Relaxed point defects in MgPo (R-3m)

Each is one defect in a periodic cell, named by the atoms that it adds and removes. Nearby atoms may have rearranged, and its site needn't be the most stable one. Unless it was free, the lattice is the bulk crystal's, which may come from another functional.

One Po vacancy (Mg24Po23, charge +2), relaxed in r2SCAN+rVV10:
47
Lattice="-10.8188 3.7477 0 -2.1638 -11.2432 0 4.3275 -2.4985 10.5241" pbc="T T T"
Po -4.302 -7.543 0.009
Po -2.116 -3.677 0.018
Po -4.24 0.02 0.013
Mg -8.64 -5.021 1.743
Mg -6.505 -8.751 1.765
Mg -4.337 -5.004 1.766
Mg -10.798 -1.273 1.76
Mg -6.497 -1.272 1.758
Mg -2.154 -8.512 1.877
Mg -2.365 -1.376 1.906
Mg -8.437 2.334 1.892
Po -4.273 -10.03 3.421
Po -10.86 -6.328 3.373
Po -6.506 -6.3 3.503
Po -2.142 -6.188 3.548
Po -8.676 -2.524 3.51
Po 0.017 -2.49 3.451
Po -4.399 -2.551 3.565
Po -6.429 1.158 3.574
Mg -6.449 -8.749 5.249
Mg -2.097 -8.724 5.213
Mg -8.706 -5.044 5.219
Mg -4.327 -4.998 5.258
Mg 0.057 -4.955 5.297
Mg -6.555 -1.273 5.304
Mg -2.203 -1.247 5.266
Mg -8.655 2.499 5.259
Po -2.226 -11.154 6.945
Po 0.023 -7.473 7.006
Po -4.252 -7.446 6.951
Po -6.51 -3.808 6.97
Po -2.145 -3.696 7.012
Po -8.668 -7.508 7.066
Po 2.207 -3.667 7.144
Po -4.377 0.034 7.097
Mg -0.215 -12.328 8.626
Mg -6.287 -8.621 8.611
Mg -6.497 -1.483 8.64
Mg -4.312 -4.99 8.75
Mg -2.154 -8.723 8.76
Mg 2.144 -8.725 8.757
Mg -0.013 -4.978 8.771
Mg -2.15 -1.249 8.752
Po -4.414 -10.018 10.502
Po -6.535 -6.32 10.5
Po -2.162 -6.247 10.52
Po -4.35 -2.452 10.51

One Po vacancy (Mg24Po23, charge -2), loosely relaxed in r2SCAN+rVV10:
47
Lattice="-10.8188 3.7477 0 -2.1638 -11.2432 0 4.3275 -2.4985 10.5241" pbc="T T T"
Po -2.284 -3.93 0.019
Po -4.424 -0.029 0.014
Po -8.692 0.275 0.064
Mg -9.659 3.169 0.838
Mg -2.098 -1.318 1.539
Mg -2.009 -8.694 1.632
Mg -8.648 -5.02 1.731
Mg -6.564 -8.823 1.805
Mg -4.368 -5.163 1.76
Mg -10.768 -1.183 1.769
Mg -6.438 -1.225 1.83
Po -4.333 -10.024 3.385
Po -10.829 -6.345 3.36
Po -6.514 -6.312 3.533
Po -2.152 -6.302 3.506
Po -8.642 -2.534 3.529
Po -4.291 -2.549 3.497
Po 0.015 -2.468 3.45
Po -6.486 1.176 3.631
Mg -2.214 -8.792 5.185
Mg 0.019 -4.969 5.227
Mg -2.141 -1.188 5.198
Mg -6.489 -8.831 5.321
Mg -8.685 -5.027 5.284
Mg -4.331 -4.989 5.265
Mg -6.426 -1.225 5.33
Mg -8.657 2.493 5.25
Po -2.164 -11.179 6.891
Po -0.016 -7.467 6.988
Po -4.352 -7.442 7.017
Po -6.51 -3.698 7.025
Po -2.142 -3.696 6.999
Po -8.672 -7.532 7.071
Po 2.17 -3.661 7.148
Po -4.314 0.01 7.142
Mg -2.22 -8.769 8.69
Mg -2.088 -1.179 8.723
Mg 2.108 -8.822 8.753
Mg -0.001 -4.98 8.796
Mg -4.293 -4.799 8.787
Mg -6.52 -8.663 8.937
Mg -6.653 -1.297 8.89
Mg 1.017 -13.119 9.599
Po 0.035 -10.267 10.469
Po -4.227 -9.971 10.51
Po -2.167 -6.246 10.521
Po -6.372 -6.07 10.5

One Po vacancy (Mg24Po23, charge -1, atomic moments summing to 0.2 μB), relaxed in r2SCAN+rVV10:
47
Lattice="-10.8188 3.7477 0 -2.1638 -11.2432 0 4.3275 -2.4985 10.5241" pbc="T T T"
Po -2.208 -3.838 0.01
Po -8.663 0.181 0.034
Mg -9.637 3.099 0.918
Mg -2.11 -8.635 1.738
Mg -4.341 -5.127 1.74
Mg -8.66 -5.02 1.742
Mg -2.182 -1.321 1.712
Mg -6.585 -8.805 1.79
Mg -10.763 -1.214 1.76
Mg -6.407 -1.218 1.811
Po -10.871 -6.351 3.339
Po -4.345 -9.995 3.407
Po 0.034 -2.477 3.447
Po -6.517 -6.297 3.517
Po -2.153 -6.263 3.522
Po -4.309 -2.56 3.515
Po -8.643 -2.516 3.529
Po -6.497 1.192 3.603
Mg -2.202 -8.796 5.203
Mg -2.114 -1.183 5.22
Mg -6.531 -8.819 5.297
Mg -8.681 -5.018 5.256
Mg -4.329 -4.995 5.259
Mg 0.026 -4.977 5.259
Mg -6.448 -1.204 5.315
Mg -8.654 2.496 5.257
Po -2.152 -11.191 6.918
Po -0.009 -7.482 6.988
Po -4.34 -7.437 7
Po -6.501 -3.731 6.997
Po -2.138 -3.699 7.003
Po -8.687 -7.523 7.07
Po -4.305 -0.006 7.111
Po 2.217 -3.646 7.176
Mg -2.245 -8.777 8.706
Mg -2.068 -1.195 8.73
Mg 2.107 -8.787 8.759
Mg -6.459 -8.673 8.795
Mg 0.007 -4.978 8.776
Mg -4.315 -4.865 8.782
Mg -6.546 -1.358 8.784
Mg 0.991 -13.081 9.579
Po 0.009 -10.179 10.485
Po -4.327 -9.983 10.519
Po -6.446 -6.161 10.508
Po -2.163 -6.247 10.522
Po 0.003 -2.514 10.523

One Po vacancy (Mg24Po23, charge -3, atomic moments summing to 0.3 μB), loosely relaxed in r2SCAN+rVV10:
47
Lattice="-10.8188 3.7477 0 -2.1638 -11.2432 0 4.3275 -2.4985 10.5241" pbc="T T T"
Po -8.568 -7.472 0
Po -2.261 -3.898 0.003
Po -8.659 0.218 0.072
Mg -9.756 3.178 0.827
Mg -2.027 -1.218 1.529
Mg -2.083 -8.86 1.61
Mg -4.349 -5.175 1.716
Mg -8.658 -5.016 1.739
Mg -6.563 -8.826 1.785
Mg -10.773 -1.188 1.757
Mg -6.441 -1.214 1.812
Po -10.806 -6.33 3.425
Po -4.386 -9.996 3.452
Po -6.505 -6.297 3.519
Po -2.156 -6.313 3.482
Po -4.295 -2.569 3.469
Po -8.636 -2.535 3.528
Po 0.002 -2.476 3.456
Po -6.479 1.183 3.627
Mg -2.223 -8.778 5.193
Mg 0.021 -4.964 5.236
Mg -2.166 -1.188 5.189
Mg -6.482 -8.816 5.328
Mg -8.68 -5.032 5.28
Mg -4.331 -4.994 5.261
Mg -6.428 -1.226 5.324
Mg -8.657 2.493 5.255
Po -2.172 -11.183 6.895
Po -0.018 -7.464 6.99
Po -4.359 -7.43 7.049
Po -6.501 -3.684 7.04
Po -2.152 -3.703 7.005
Po -8.659 -7.524 7.061
Po 2.152 -3.67 7.091
Po -4.265 -0.006 7.065
Mg -2.211 -8.784 8.708
Mg -2.089 -1.176 8.735
Mg 2.117 -8.811 8.763
Mg 0.005 -4.983 8.78
Mg -4.309 -4.811 8.813
Mg -6.577 -1.135 8.914
Mg -6.595 -8.763 8.959
Mg 1.132 -13.15 9.655
Po 0.003 -10.211 10.451
Po -2.164 -6.247 10.522
Po -6.395 -6.1 10.519
Po -0.086 -2.531 10.52

One interstitial Po atom (Mg24Po25, charge -2), loosely relaxed in r2SCAN+rVV10:
49
Lattice="-10.8188 3.7477 0 -2.1638 -11.2432 0 4.3275 -2.4985 10.5241" pbc="T T T"
Po -12.906 -7.519 0.01
Po -8.57 -7.436 0.021
Po -4.282 -0.029 0.022
Po -4.229 -7.475 0.069
Po -6.494 -3.709 0.102
Mg -0.633 -5.352 1.458
Mg -6.452 -8.764 1.741
Mg -6.671 -1.212 1.723
Mg -8.588 2.398 1.679
Mg -2.097 -8.781 1.779
Mg -8.623 -5.019 1.826
Mg -4.313 -5.029 1.794
Mg -2.125 -1.171 1.808
Po -9.307 -0.305 2.486
Po -4.344 -9.887 3.468
Po -10.769 -6.367 3.48
Po -6.427 -6.355 3.48
Po -4.427 -2.525 3.455
Po -2.183 -6.338 3.589
Po -6.357 1.276 3.596
Po -8.595 -3.109 3.962
Po -0.407 -1.865 3.994
Mg 0.129 -4.816 4.949
Mg -6.413 -8.677 5.246
Mg -6.595 -1.351 5.233
Mg -2.094 -8.805 5.265
Mg -4.387 -4.965 5.276
Mg -2.623 -1.087 5.294
Mg -8.626 2.49 5.261
Mg -8.543 -5.396 5.432
Po -2.053 -3.828 6.839
Po -4.272 -7.446 7.025
Po 2.17 -3.707 7.027
Po -4.405 0.205 6.975
Po -0.004 -7.465 7.065
Po -6.425 -3.794 7.128
Po -1.994 -11.036 7.158
Po -8.632 -7.58 7.17
Mg -1.902 -1.12 8.502
Mg 2.114 -8.727 8.74
Mg -0.122 -4.993 8.675
Mg -4.159 -4.938 8.71
Mg -6.353 -8.763 8.812
Mg -2.047 -8.636 8.845
Mg -6.451 -1.24 8.754
Mg -0.005 -12.525 8.872
Po -3.965 -2.284 9.863
Po -6.401 -6.326 10.467
Po 2.091 -6.123 10.453

One interstitial Po atom (Mg24Po25, charge -1, atomic moments summing to 0.5 μB), relaxed in r2SCAN+rVV10:
49
Lattice="-10.8188 3.7477 0 -2.1638 -11.2432 0 4.3275 -2.4985 10.5241" pbc="T T T"
Po -8.588 -7.464 0.014
Po -10.753 3.696 0.024
Po -4.224 -7.497 0.07
Po -6.471 -3.734 0.079
Po -4.266 -0.048 0.056
Mg -0.674 -5.383 1.443
Mg -6.427 -8.785 1.761
Mg -2.127 -8.807 1.793
Mg -4.345 -5.054 1.794
Mg -8.613 -4.995 1.811
Mg -6.704 -1.28 1.832
Mg -8.531 2.702 1.769
Mg -2.101 -1.208 1.851
Po -9.378 -0.021 2.124
Po -4.326 -9.954 3.521
Po -6.471 -6.336 3.492
Po -4.395 -2.542 3.474
Po -10.76 -6.255 3.559
Po -2.199 -6.342 3.584
Po -6.384 1.257 3.579
Po -8.597 -2.884 3.818
Po -0.31 -1.894 4.047
Mg 0.106 -4.788 4.955
Mg -6.466 -8.726 5.245
Mg -2.113 -8.802 5.296
Mg -10.717 -8.707 5.324
Mg -4.402 -4.997 5.264
Mg -6.539 -1.321 5.279
Mg -8.535 -5.177 5.415
Mg -2.587 -1.215 5.414
Po -2.064 -3.884 6.856
Po -4.292 -7.527 6.986
Po 0.012 -7.437 7.014
Po 2.184 -3.703 7.026
Po -4.413 0.148 7.015
Po -8.619 -7.512 7.12
Po -6.459 -3.801 7.079
Po -2.009 -11.05 7.172
Mg -4.206 -5.156 8.643
Mg 2.096 -8.706 8.736
Mg -0.082 -4.969 8.678
Mg -1.832 -1.115 8.685
Mg -6.412 -8.781 8.795
Mg -1.998 -8.647 8.831
Mg -6.475 -1.273 8.779
Mg 0.017 -12.519 8.861
Po -3.983 -2.538 9.704
Po 2.069 -6.124 10.445
Po -6.406 -6.354 10.467

One interstitial Mg atom (Mg25Po24, charge +2), loosely relaxed in r2SCAN+rVV10:
49
Lattice="-10.8188 3.7477 0 -2.1638 -11.2432 0 4.3275 -2.4985 10.5241" pbc="T T T"
Po -10.824 -3.77 0.001
Po -8.67 0.006 0.164
Mg -0.302 -5.103 1.626
Mg -6.222 -1.395 1.636
Mg -8.622 2.777 1.576
Mg -6.384 -8.725 1.66
Mg -8.621 -5.075 1.651
Mg -2.235 -1.216 1.66
Mg -2.178 -8.779 1.76
Mg -4.376 -5.052 1.754
Mg -8.65 -0.006 3.092
Po -4.344 -10.05 3.506
Po -10.795 -6.26 3.486
Po -6.507 -6.298 3.508
Po -2.217 -6.307 3.514
Po -8.63 -2.688 3.505
Po -4.294 -2.557 3.523
Po -0.163 -2.488 3.523
Po -6.312 1.262 3.502
Mg 0.012 -12.368 5.276
Mg -2.176 -8.776 5.259
Mg -4.383 -5.032 5.287
Mg -0.147 -5.044 5.284
Mg -6.388 -1.326 5.298
Mg -6.365 -8.699 5.356
Mg -8.603 -5.068 5.356
Mg -2.273 -1.178 5.377
Po 2.149 -3.711 6.855
Po -2.169 -11.203 7.008
Po -8.629 -7.477 7.029
Po -4.288 -7.455 7.048
Po 0.008 -7.492 6.974
Po -6.46 -3.713 7.1
Po -2.238 -3.701 7.057
Po -4.363 0.029 7.108
Mg 0.005 -12.469 8.693
Mg -2.072 -8.743 8.725
Mg -0.039 -4.977 8.672
Mg -6.465 -8.716 8.784
Mg 2.172 -8.733 8.762
Mg -4.333 -5.007 8.825
Mg -6.595 -1.219 8.78
Mg -2.185 -1.239 8.772
Po 0.02 -2.479 10.424
Po -4.259 -9.996 10.46
Po 0.043 -10.001 10.496
Po -2.145 -6.276 10.49
Po 2.083 -6.211 10.47
Po 4.285 -2.494 10.482

Po in place of one Mg atom (Mg23Po25, charge +1, atomic moments summing to 0.5 μB), loosely relaxed in r2SCAN+rVV10:
48
Lattice="-10.8188 3.7477 0 -2.1638 -11.2432 0 4.3275 -2.4985 10.5241" pbc="T T T"
Po -6.457 -3.75 0.019
Po -8.646 -0.01 0
Mg -2.129 -8.775 1.697
Po -6.46 -8.684 1.744
Mg -4.267 -5.015 1.7
Mg -10.81 -1.261 1.75
Mg -2.144 -1.285 1.745
Mg -8.676 -4.962 1.761
Mg -6.502 -1.257 1.771
Mg -8.68 2.433 1.78
Po -4.273 -10.055 3.527
Po -10.835 -6.307 3.484
Po -2.155 -6.298 3.46
Po -8.665 -2.532 3.503
Po -4.322 -2.544 3.488
Po -0.035 -2.543 3.516
Po -6.459 -6.186 3.556
Po -6.656 1.097 3.691
Mg -8.765 -4.957 5.241
Mg -0.011 -4.999 5.248
Mg -6.544 -8.758 5.295
Mg -2.137 -8.705 5.268
Mg -4.172 -4.999 5.281
Mg -6.508 -1.31 5.315
Mg -2.229 -1.322 5.3
Mg 2.056 -1.278 5.303
Po -8.7 -7.44 6.94
Po -6.45 -3.748 6.933
Po -2.213 -11.199 6.997
Po -4.329 -7.471 7.03
Po -0.016 -7.449 6.975
Po 2.106 -3.757 7.083
Po -2.145 -3.723 7.068
Po -4.334 0.039 7.059
Mg 0.025 -12.481 8.744
Mg -6.651 -8.633 8.681
Mg 0.01 -5.106 8.75
Mg -8.51 -4.896 8.67
Mg -2.141 -8.72 8.757
Mg -4.305 -5 8.788
Mg -6.484 -1.251 8.758
Mg -2.189 -1.221 8.771
Po 0.244 -9.884 10.297
Po -4.364 -9.947 10.506
Po -6.453 -6.259 10.504
Po 2.207 -6.217 10.505
Po 0.024 -2.513 10.497
Po -6.468 1.238 10.511

Mg in place of one Po atom (Mg25Po23, charge +2), relaxed in r2SCAN+rVV10:
48
Lattice="-10.8188 3.7477 0 -2.1638 -11.2432 0 4.3275 -2.4985 10.5241" pbc="T T T"
Po -4.31 -7.561 -0.001
Po -2.125 -3.702 0.024
Po -4.276 0.024 0.027
Mg -8.633 -5.024 1.742
Mg -6.489 -8.751 1.777
Mg -2.149 -8.585 1.833
Mg -4.341 -5.012 1.755
Mg -6.517 -1.278 1.768
Mg -10.766 -1.242 1.761
Mg -8.503 2.374 1.846
Mg -2.308 -1.332 1.886
Po -4.296 -9.999 3.45
Po -10.844 -6.323 3.385
Po -6.506 -6.298 3.499
Po -2.129 -6.209 3.5
Po -8.676 -2.517 3.525
Po -4.383 -2.543 3.529
Po 0.022 -2.497 3.478
Po -6.457 1.176 3.55
Mg -6.471 -8.759 5.249
Mg -2.083 -8.701 5.189
Mg -8.697 -5.053 5.227
Mg -4.291 -4.983 5.218
Mg 0.035 -4.972 5.289
Mg -6.533 -1.261 5.285
Mg -2.232 -1.242 5.255
Mg -8.647 2.493 5.253
Po -2.237 -11.143 6.913
Po -4.24 -7.427 6.919
Po -6.501 -3.821 6.941
Po 0.037 -7.473 7.009
Po -2.136 -3.696 7.005
Po -8.673 -7.517 7.081
Po -4.376 0.012 7.084
Po 2.215 -3.667 7.163
Mg -0.287 -12.316 8.619
Mg -6.225 -8.593 8.613
Mg -6.509 -1.545 8.636
Mg -2.159 -8.713 8.731
Mg -4.313 -5 8.724
Mg -2.149 -1.235 8.737
Mg 2.156 -8.737 8.767
Mg 0.005 -4.968 8.785
Mg -6.525 1.26 10.28
Po -4.375 -10.015 10.485
Po -6.5 -6.286 10.501
Po -2.161 -6.247 10.51
Po -4.333 -2.441 10.496

Mg in place of one Po atom (Mg25Po23, charge +4), loosely relaxed in r2SCAN+rVV10:
48
Lattice="-10.8188 3.7477 0 -2.1638 -11.2432 0 4.3275 -2.4985 10.5241" pbc="T T T"
Po -10.882 -3.76 0.012
Po -6.584 -3.639 0.041
Po -2.136 -3.661 0.057
Po -10.672 3.679 0.145
Po -8.797 0.02 0.231
Mg -4.419 -5.08 1.591
Mg -2.184 -8.758 1.735
Mg -6.368 -8.648 1.669
Mg -6.585 -1.238 1.718
Mg -8.759 -4.954 1.819
Mg -10.894 -1.373 1.777
Mg -1.994 -1.256 1.825
Mg -8.492 2.578 1.853
Po -4.38 -2.516 3.252
Po -6.539 -6.243 3.448
Po -2.26 -6.209 3.402
Po -6.289 1.2 3.364
Po -4.298 -10.011 3.479
Po -8.687 -2.47 3.53
Po -10.853 -6.221 3.678
Po 0.016 -2.354 4.001
Mg -10.332 -8.776 5.125
Mg -2.19 -8.491 5.136
Mg -4.455 -5 5.129
Mg -6.37 -1.282 5.13
Mg -2.587 -1.286 5.092
Mg -6.434 -8.649 5.215
Mg -0.08 -5.137 5.205
Mg -8.645 -4.906 5.271
Po -4.306 -7.468 6.991
Po -8.602 -7.415 7.031
Po -6.461 -3.653 7.001
Po -2.386 -3.728 7.027
Po 2.375 -3.703 7.005
Mg -0.015 -2.325 7.044
Po -4.283 0.088 7.016
Po -0.045 -7.431 7.058
Mg -6.43 -8.681 8.793
Mg 2.215 -8.621 8.79
Mg -6.426 -1.269 8.847
Mg 0.463 -12.558 8.935
Mg -2.206 -8.466 8.895
Mg -0.047 -5.11 8.911
Mg -4.47 -4.995 8.864
Mg -2.598 -1.205 9.023
Po -0.008 -2.284 10.042
Po -0.039 -9.981 10.315
Po -4.289 -9.919 10.497

Mg in place of one Po atom (Mg25Po23, charge -2), relaxed in r2SCAN+rVV10:
48
Lattice="-10.8188 3.7477 0 -2.1638 -11.2432 0 4.3275 -2.4985 10.5241" pbc="T T T"
Po -2.172 -11.232 0.035
Po -4.327 -0.03 0.044
Po -4.205 -7.416 0.154
Mg -8.574 -5.023 1.607
Mg -6.471 -8.78 1.728
Mg -10.833 -1.266 1.724
Mg -6.457 -1.301 1.74
Mg -8.614 2.439 1.665
Mg -2.162 -8.763 1.846
Mg -2.249 -1.272 1.823
Mg -4.266 -4.978 1.877
Po -10.678 -6.209 3.316
Po -0.023 -2.564 3.413
Po -4.346 -10.054 3.53
Po -6.485 -6.313 3.526
Po -8.637 -2.531 3.474
Po -6.527 1.215 3.494
Po -2.107 -6.309 3.587
Po -4.351 -2.571 3.611
Mg -0.065 -12.29 5.108
Mg -8.62 -4.96 5.245
Mg -1.928 -9.028 5.308
Mg -6.519 -8.795 5.27
Mg -4.341 -5.157 5.315
Mg -0.007 -4.927 5.256
Mg -6.625 -1.196 5.283
Mg -2.149 -1.31 5.4
Po -4.315 -7.667 7.026
Po -8.688 -7.418 6.995
Po 0.079 -7.417 6.981
Po -2.276 -3.88 7.035
Po -6.518 -3.677 7.033
Po 2.023 -3.462 7.016
Po -4.515 0.014 7.025
Mg -2.241 -11.413 7.067
Mg -2.219 -1.31 8.623
Mg -1.952 -8.936 8.701
Mg 2.163 -8.689 8.741
Mg -0.009 -4.934 8.729
Mg -6.516 -8.783 8.777
Mg -4.346 -5.13 8.76
Mg -6.572 -1.193 8.806
Mg 0.022 -12.298 8.922
Po -4.301 -10.037 10.478
Po -2.111 -6.305 10.499
Po -6.523 -6.238 10.483
Po 2.129 -6.204 10.512
Po -4.319 -2.544 10.473

Mg in place of one Po atom (Mg25Po23, charge -4), loosely relaxed in r2SCAN+rVV10:
48
Lattice="-10.8188 3.7477 0 -2.1638 -11.2432 0 4.3275 -2.4985 10.5241" pbc="T T T"
Po -8.474 -7.519 0.119
Po -4.31 -7.426 0.068
Po -6.517 -3.754 0.071
Po -2.321 -3.805 0.15
Po -10.801 -3.585 0.141
Po -4.431 -0.051 0.117
Po -8.545 -0.042 0.268
Mg -9.291 2.911 0.773
Mg -2.184 -9.558 0.864
Mg -1.451 -0.88 0.915
Mg -8.661 -4.986 1.834
Mg -6.433 -8.84 1.916
Mg -4.392 -5.058 1.902
Mg -10.86 -1.173 1.915
Mg -6.468 -1.335 1.957
Po -10.841 -6.304 3.432
Po -4.249 -10.033 3.483
Po -0.03 -2.459 3.507
Po -6.48 -6.318 3.599
Po -2.186 -6.244 3.624
Po -8.652 -2.584 3.614
Po -4.379 -2.605 3.606
Po -6.426 1.159 3.66
Mg -2.095 -8.751 5.11
Mg -2.202 -1.243 5.134
Mg -10.788 -8.742 5.152
Mg -8.818 -5.051 5.244
Mg -6.383 -8.845 5.314
Mg -4.298 -4.971 5.345
Mg -0.088 -4.872 5.255
Mg -6.417 -1.26 5.404
Po 2.081 -3.738 6.947
Po -2.151 -11.171 6.994
Po -8.635 -7.367 6.987
Po -4.188 0.007 7.033
Po -4.294 -7.43 7.101
Po -0.033 -7.41 7.077
Po -6.501 -3.723 7.139
Po -2.194 -3.646 7.155
Mg -2.113 -8.738 8.794
Mg 2.126 -8.734 8.814
Mg 0.016 -4.952 8.814
Mg -0.257 -12.372 8.93
Mg -4.337 -4.915 8.899
Mg -2.156 -1.195 8.858
Mg -6.279 -8.565 9.028
Mg -6.513 1.178 8.988
Mg -6.465 -1.601 9.153

Mg in place of one Po atom (Mg25Po23, charge +1, atomic moments summing to 0.2 μB), relaxed in r2SCAN+rVV10:
48
Lattice="-10.8188 3.7477 0 -2.1638 -11.2432 0 4.3275 -2.4985 10.5241" pbc="T T T"
Po -2.208 -3.821 0.002
Po -4.378 0.004 -0.001
Mg -8.634 -5.009 1.726
Mg -4.359 -5.049 1.745
Mg -2.231 -1.315 1.707
Mg -6.472 -8.771 1.778
Mg -2.073 -8.586 1.768
Mg -6.524 -1.279 1.764
Mg -10.768 -1.213 1.751
Mg -8.442 2.415 1.843
Po -4.291 -10.003 3.435
Po -10.822 -6.304 3.393
Po -6.501 -6.299 3.509
Po -2.143 -6.224 3.494
Po -8.662 -2.524 3.527
Po -4.339 -2.532 3.482
Po 0.025 -2.487 3.454
Po -6.447 1.172 3.571
Mg -2.14 -8.69 5.196
Mg -4.308 -4.986 5.23
Mg -2.23 -1.231 5.214
Mg -8.65 2.496 5.248
Mg -6.454 -8.766 5.287
Mg -8.682 -5.05 5.25
Mg 0.027 -4.957 5.258
Mg -6.486 -1.297 5.282
Po -2.223 -11.159 6.912
Po 0.018 -7.471 6.986
Po -4.293 -7.448 6.983
Po -6.496 -3.787 6.976
Po -2.147 -3.694 6.991
Po -8.683 -7.512 7.066
Po 2.174 -3.692 7.112
Po -4.376 0.013 7.081
Mg -0.279 -12.4 8.643
Mg -2.143 -8.719 8.729
Mg -4.293 -4.958 8.741
Mg -6.59 -1.477 8.713
Mg -2.176 -1.215 8.725
Mg 2.137 -8.771 8.761
Mg -6.339 -8.619 8.771
Mg -0.005 -4.983 8.785
Mg -8.632 -9.982 10.393
Po 0.033 -10.124 10.511
Po -4.276 -9.998 10.506
Po -6.434 -6.163 10.509
Po -2.162 -6.249 10.509
Po -4.352 -2.376 10.507

Mg in place of one Po atom (Mg25Po23, charge +3, atomic moments summing to 0.2 μB), relaxed in r2SCAN+rVV10:
48
Lattice="-10.8188 3.7477 0 -2.1638 -11.2432 0 4.3275 -2.4985 10.5241" pbc="T T T"
Po -10.862 -3.737 0.024
Po -6.545 -3.668 0.016
Po -2.152 -3.691 0.028
Po -8.752 -0.01 0.14
Po -10.7 3.69 0.109
Mg -4.391 -5.065 1.634
Mg -2.174 -8.753 1.732
Mg -6.409 -8.692 1.701
Mg -6.515 -1.23 1.691
Mg -8.711 -4.944 1.792
Mg -10.881 -1.269 1.824
Mg -2.088 -1.243 1.763
Mg -8.56 2.508 1.84
Po -4.368 -2.538 3.332
Po -2.241 -6.228 3.43
Po -6.356 1.194 3.42
Po -4.289 -10.023 3.512
Po -6.525 -6.256 3.463
Po -8.67 -2.476 3.525
Po -10.845 -6.231 3.623
Po 0.006 -2.433 3.772
Mg -10.455 -8.748 5.135
Mg -2.498 -1.268 5.113
Mg -6.453 -8.684 5.23
Mg -2.171 -8.561 5.152
Mg -0.045 -5.085 5.224
Mg -4.422 -5.008 5.159
Mg -6.401 -1.28 5.158
Mg -8.655 -4.922 5.261
Po -4.304 -7.488 6.997
Po -0.04 -7.458 7.046
Po -8.619 -7.427 7.024
Po -6.463 -3.671 7.001
Po -2.261 -3.711 7.02
Po 2.25 -3.683 7.015
Mg -0.02 -1.918 7.041
Po -4.322 0.068 7.023
Mg -6.447 -8.682 8.807
Mg 2.204 -8.655 8.785
Mg -4.423 -5 8.835
Mg -6.447 -1.262 8.83
Mg 0.374 -12.539 8.925
Mg -2.2 -8.536 8.886
Mg -0.019 -5.049 8.851
Mg -2.503 -1.199 8.975
Po -0.005 -2.36 10.272
Po -0.037 -10 10.367
Po -4.299 -9.942 10.506

Mg in place of one Po atom (Mg25Po23, charge -1, atomic moments summing to 0.3 μB), relaxed in r2SCAN+rVV10:
48
Lattice="-10.8188 3.7477 0 -2.1638 -11.2432 0 4.3275 -2.4985 10.5241" pbc="T T T"
Po -8.649 -7.493 0.02
Po -10.784 3.726 0.033
Po -4.257 -7.467 0.056
Po -4.316 -0.055 0.073
Mg -6.482 -8.759 1.725
Mg -8.609 -4.986 1.681
Mg -10.858 -1.301 1.739
Mg -8.61 2.446 1.724
Mg -2.152 -8.749 1.78
Mg -4.271 -5.022 1.808
Mg -6.483 -1.296 1.76
Mg -2.21 -1.301 1.792
Po -10.731 -6.22 3.367
Po -0.013 -2.59 3.428
Po -4.348 -10.043 3.486
Po -6.479 -6.298 3.521
Po -8.65 -2.526 3.512
Po -6.503 1.198 3.508
Po -2.155 -6.317 3.563
Po -4.352 -2.589 3.555
Mg -10.863 -8.621 5.107
Mg -2.039 -8.973 5.246
Mg -2.175 -1.301 5.241
Mg -6.517 -8.761 5.26
Mg -4.325 -5.077 5.296
Mg -8.653 -4.986 5.252
Mg -0.015 -4.983 5.26
Mg -6.533 -1.224 5.28
Po -4.322 -7.587 7.023
Po -8.727 -7.451 7.008
Po 0.008 -7.458 7
Po -2.2 -3.763 7.013
Po -6.509 -3.686 7.021
Po 2.09 -3.543 7.012
Po -4.373 0.029 7.014
Mg -2.216 -11.387 7.077
Mg 2.152 -8.703 8.733
Mg -4.321 -5.046 8.749
Mg 0.004 -4.953 8.738
Mg -6.508 -8.757 8.774
Mg -2.095 -8.816 8.778
Mg -2.186 -1.276 8.8
Mg -6.517 -1.211 8.777
Mg 0.053 -12.466 8.955
Po -2.145 -6.274 10.505
Po -6.515 -6.232 10.473
Po 2.141 -6.224 10.498
Po -4.326 -2.534 10.511

Mg in place of one Po atom (Mg25Po23, charge -3, atomic moments summing to 0.3 μB), loosely relaxed in r2SCAN+rVV10:
48
Lattice="-10.8188 3.7477 0 -2.1638 -11.2432 0 4.3275 -2.4985 10.5241" pbc="T T T"
Po -8.454 -7.517 0.107
Po -4.336 -7.415 0.057
Po -6.522 -3.755 0.074
Po -10.795 -3.582 0.139
Po -4.452 -0.045 0.117
Po -2.335 -3.816 0.151
Po -8.525 -0.05 0.257
Mg -9.238 2.884 0.777
Mg -2.191 -9.483 0.854
Mg -1.531 -0.882 0.903
Mg -8.657 -4.977 1.838
Mg -6.452 -8.828 1.919
Mg -4.404 -5.053 1.919
Mg -10.845 -1.186 1.918
Mg -6.479 -1.345 1.978
Po -4.243 -10.026 3.431
Po -10.836 -6.341 3.371
Po -0.017 -2.44 3.458
Po -6.504 -6.311 3.628
Po -2.184 -6.24 3.614
Po -4.371 -2.587 3.619
Po -8.66 -2.571 3.66
Po -6.425 1.156 3.683
Mg -2.088 -8.757 5.072
Mg -2.188 -1.223 5.124
Mg -8.63 2.492 5.15
Mg -6.384 -8.863 5.317
Mg -8.798 -5.075 5.263
Mg -4.292 -4.966 5.342
Mg -0.095 -4.865 5.258
Mg -6.41 -1.26 5.419
Po -2.151 -11.168 6.962
Po -0.028 -7.422 7.038
Po 2.107 -3.693 7.023
Po -8.652 -7.428 7.054
Po -4.29 -7.44 7.074
Po -6.501 -3.721 7.137
Po -2.17 -3.648 7.131
Po -4.203 0.009 7.073
Mg -2.118 -8.721 8.765
Mg 2.121 -8.722 8.816
Mg 0.004 -4.959 8.824
Mg -2.147 -1.195 8.847
Mg -0.303 -12.359 8.928
Mg -4.333 -4.93 8.877
Mg -6.227 -8.56 9.036
Mg -6.497 1.168 9.017
Mg -6.471 -1.637 9.185
